Relaxed surfaces of RuSi (Pnma)

Miller indices refer to the conventional cell with roughly a = 5.6 Å, b = 3.0 Å, c = 6.4 Å. A slab's termination, or an adsorbate's site, needn't be the most stable one. Unless it was free, the lattice is the bulk crystal's, which may come from another functional.

A (011) slab (16 Ru and 16 Si atoms), relaxed in r2SCAN:
32
Lattice="5.7328 0 0 0 6.9832 0 0 0 24.0972" pbc="T T F"
Si 1.809 0.713 7.506
Si 1.057 4.205 7.506
Ru 5.712 2.144 7.964
Ru 2.887 5.636 7.964
Ru 2.796 2.73 8.23
Ru 0.07 6.222 8.23
Si 3.952 0.693 8.741
Si 4.647 4.184 8.741
Si 1.068 2.876 9.923
Si 1.798 6.367 9.923
Ru 5.65 0.829 10.566
Ru 2.949 4.32 10.566
Ru 2.802 1.407 10.844
Ru 0.064 4.899 10.844
Si 4.682 2.862 11.52
Si 3.917 6.354 11.52
Si 1.05 1.606 12.577
Si 1.816 5.098 12.577
Ru 2.931 3.061 13.254
Ru 5.668 6.553 13.254
Ru 2.783 0.148 13.531
Ru 0.083 3.64 13.531
Si 4.665 1.593 14.174
Si 3.934 5.084 14.174
Si 1.086 0.284 15.356
Si 1.78 3.776 15.356
Ru 2.937 1.738 15.867
Ru 5.663 5.23 15.867
Ru 0.021 2.324 16.133
Ru 2.846 5.816 16.133
Si 4.676 0.264 16.591
Si 3.923 3.755 16.591

A (101) slab (12 Ru and 12 Si atoms), relaxed in r2SCAN:
24
Lattice="2.9632 0 0 0 8.5351 0 0 0 26.0665" pbc="T T F"
Si 2.222 7.868 7.351
Si 2.222 3.147 7.756
Ru 0.741 1.196 7.872
Ru 2.222 5.586 8.063
Ru 0.741 3.698 9.582
Ru 2.222 8.101 9.708
Si 0.741 6.131 9.863
Si 0.741 1.383 10.334
Si 2.222 3.265 11.476
Si 2.222 7.035 11.906
Ru 0.741 5.12 12.133
Ru 2.222 0.967 12.276
Ru 0.741 7.568 13.79
Ru 2.222 3.415 13.933
Si 0.741 1.5 14.161
Si 0.741 5.27 14.59
Si 2.222 7.152 15.732
Si 2.222 2.404 16.204
Ru 0.741 0.434 16.358
Ru 2.222 4.837 16.484
Ru 0.741 2.949 18.004
Ru 2.222 7.339 18.195
Si 0.741 5.389 18.311
Si 0.741 0.667 18.715

A (010) slab (16 Ru and 16 Si atoms), relaxed in r2SCAN:
32
Lattice="5.7328 0 0 0 6.3233 0 0 0 24.7912" pbc="T T F"
Si 3.956 0.259 7.347
Si 1.089 2.903 7.347
Ru 2.936 4.472 7.284
Ru 0.07 5.013 7.284
Si 4.664 3.501 8.633
Si 1.798 5.984 8.633
Ru 5.665 1.268 8.69
Ru 2.799 1.894 8.69
Si 3.919 0.321 10.195
Si 1.053 2.84 10.195
Ru 2.938 4.402 10.176
Ru 0.072 5.083 10.176
Si 4.688 3.502 11.646
Si 1.822 5.983 11.646
Ru 5.672 1.252 11.651
Ru 2.806 1.909 11.651
Si 3.911 0.34 13.146
Si 1.045 2.821 13.146
Ru 2.927 4.414 13.141
Ru 0.06 5.071 13.141
Ru 5.661 1.241 14.615
Ru 2.795 1.921 14.615
Si 4.68 3.483 14.596
Si 1.814 6.002 14.596
Ru 2.934 4.429 16.101
Ru 0.067 5.056 16.101
Si 3.935 0.34 16.158
Si 1.068 2.822 16.158
Si 4.643 3.42 17.444
Si 1.777 6.065 17.444
Ru 5.663 1.311 17.507
Ru 2.797 1.851 17.507

A (001) slab (8 Ru and 8 Si atoms), relaxed in r2SCAN:
16
Lattice="2.9632 0 0 0 5.7328 0 0 0 26.3927" pbc="T T F"
Si 0.741 4.512 7.527
Ru 2.222 2.844 8.18
Ru 2.222 0.094 8.77
Si 0.741 1.794 9.756
Si 2.222 3.92 10.36
Ru 0.741 5.656 11.255
Ru 0.741 2.789 11.939
Si 2.222 1.053 12.865
Si 0.741 4.68 13.527
Ru 2.222 2.944 14.454
Ru 2.222 0.077 15.137
Si 0.741 1.813 16.033
Si 2.222 3.939 16.637
Ru 0.741 5.639 17.623
Ru 0.741 2.888 18.213
Si 2.222 1.22 18.866
